Relaxed structures from a DFT study of the reaction H2S(g) → SH* + H* (dissociative adsorption) at the two atoms of one dimer (bare As and bare As) on clean GaAs(001)-β2(2×4)

They can include metastable forms and reference structures, such as a clean host or a free molecule. Learned potentials proposed many of the starting structures, and made any amorphous part.

A slab (As56Ga44H26S), relaxed in r2SCAN+rVV10 with the first 56 atoms held:
127
Lattice="15.9741 0 0 0 15.9741 0 0 0 22.5" pbc="T T F"
H 0.833 0 6
H 3.16 0 6
H 7.154 0 6
H 8.82 0 6
H 11.147 0 6
H 15.141 0 6
H 3.16 3.994 6
H 4.827 3.994 6
H 7.154 3.994 6
H 11.147 3.994 6
H 12.814 3.994 6
H 15.141 3.994 6
H 0.833 7.987 6
H 3.16 7.987 6
H 7.154 7.987 6
H 8.82 7.987 6
H 11.147 7.987 6
H 15.141 7.987 6
H 3.16 11.981 6
H 4.827 11.981 6
H 7.154 11.981 6
H 11.147 11.981 6
H 12.814 11.981 6
H 15.141 11.981 6
As 1.997 0 6.994
As 5.99 0 6.994
As 9.984 0 6.994
As 13.977 0 6.994
As 1.997 3.994 6.994
As 5.99 3.994 6.994
As 9.984 3.994 6.994
As 13.977 3.994 6.994
As 1.997 7.987 6.994
As 5.99 7.987 6.994
As 9.984 7.987 6.994
As 13.977 7.987 6.994
As 1.997 11.981 6.994
As 5.99 11.981 6.994
As 9.984 11.981 6.994
As 13.977 11.981 6.994
Ga 1.997 1.997 8.406
Ga 5.99 1.997 8.406
Ga 9.984 1.997 8.406
Ga 13.977 1.997 8.406
Ga 1.997 5.99 8.406
Ga 5.99 5.99 8.406
Ga 9.984 5.99 8.406
Ga 13.977 5.99 8.406
Ga 1.997 9.984 8.406
Ga 5.99 9.984 8.406
Ga 9.984 9.984 8.406
Ga 13.977 9.984 8.406
Ga 1.997 13.977 8.406
Ga 5.99 13.977 8.406
Ga 9.984 13.977 8.406
Ga 13.977 13.977 8.406
As 4.015 2.01 9.808
As 11.973 1.96 9.759
As 0.046 2.079 9.761
As 8.004 2.08 9.802
As 8.003 5.907 9.803
As 4.015 5.981 9.811
As 4.016 9.993 9.809
As 11.973 9.954 9.758
As 0.047 10.059 9.762
As 8.003 10.061 9.8
As 8.004 13.895 9.804
As 4.015 13.964 9.811
As 12.047 5.989 9.908
As 15.955 5.951 9.899
As 15.956 13.939 9.899
As 12.049 13.977 9.905
Ga 8.055 0.001 11.066
Ga 8.05 7.983 11.068
Ga 4.079 0.001 11.153
Ga 12.332 0.072 11.229
Ga 15.786 0.106 11.162
Ga 4.082 7.987 11.162
Ga 12.311 8.066 11.231
Ga 15.791 8.088 11.169
Ga 12.183 3.879 11.276
Ga 4.107 3.995 11.292
Ga 8.044 3.993 11.347
Ga 12.2 11.876 11.272
Ga 4.104 11.978 11.29
Ga 8.048 11.977 11.343
Ga 15.923 3.923 11.356
Ga 15.922 11.906 11.351
As 10.128 7.995 12.399
As 10.147 15.972 12.416
As 1.952 0.013 12.45
As 6.09 -0.001 12.461
As 1.954 8.001 12.459
As 6.091 7.979 12.471
As 10.07 3.976 12.75
As 14.076 0.732 12.819
As 14.031 3.273 12.812
As 2.096 3.994 12.766
As 6.067 3.995 12.848
As 14.069 8.722 12.812
As 14.035 11.26 12.816
As 2.094 11.976 12.763
As 6.068 11.975 12.845
As 10.081 11.971 12.769
Ga 9.47 1.843 13.801
Ga 2.687 1.852 13.82
Ga 2.685 6.143 13.809
Ga 2.695 9.84 13.824
Ga 9.46 9.834 13.804
Ga 2.673 14.129 13.802
Ga 9.468 14.119 13.796
Ga 9.683 6.143 13.9
Ga 6.082 1.794 14.097
Ga 6.107 6.191 14.117
Ga 6.093 9.773 14.105
Ga 6.079 14.177 14.095
S 12.035 6.144 15.04
As 4.142 1.246 15.608
As 8.031 1.251 15.61
As 4.141 6.729 15.6
As 8.053 6.705 15.601
As 4.148 9.238 15.616
As 8.045 9.219 15.623
As 4.132 14.712 15.597
As 8.03 14.714 15.607
H 11.827 7.222 15.82
H 11.688 5.289 16.022
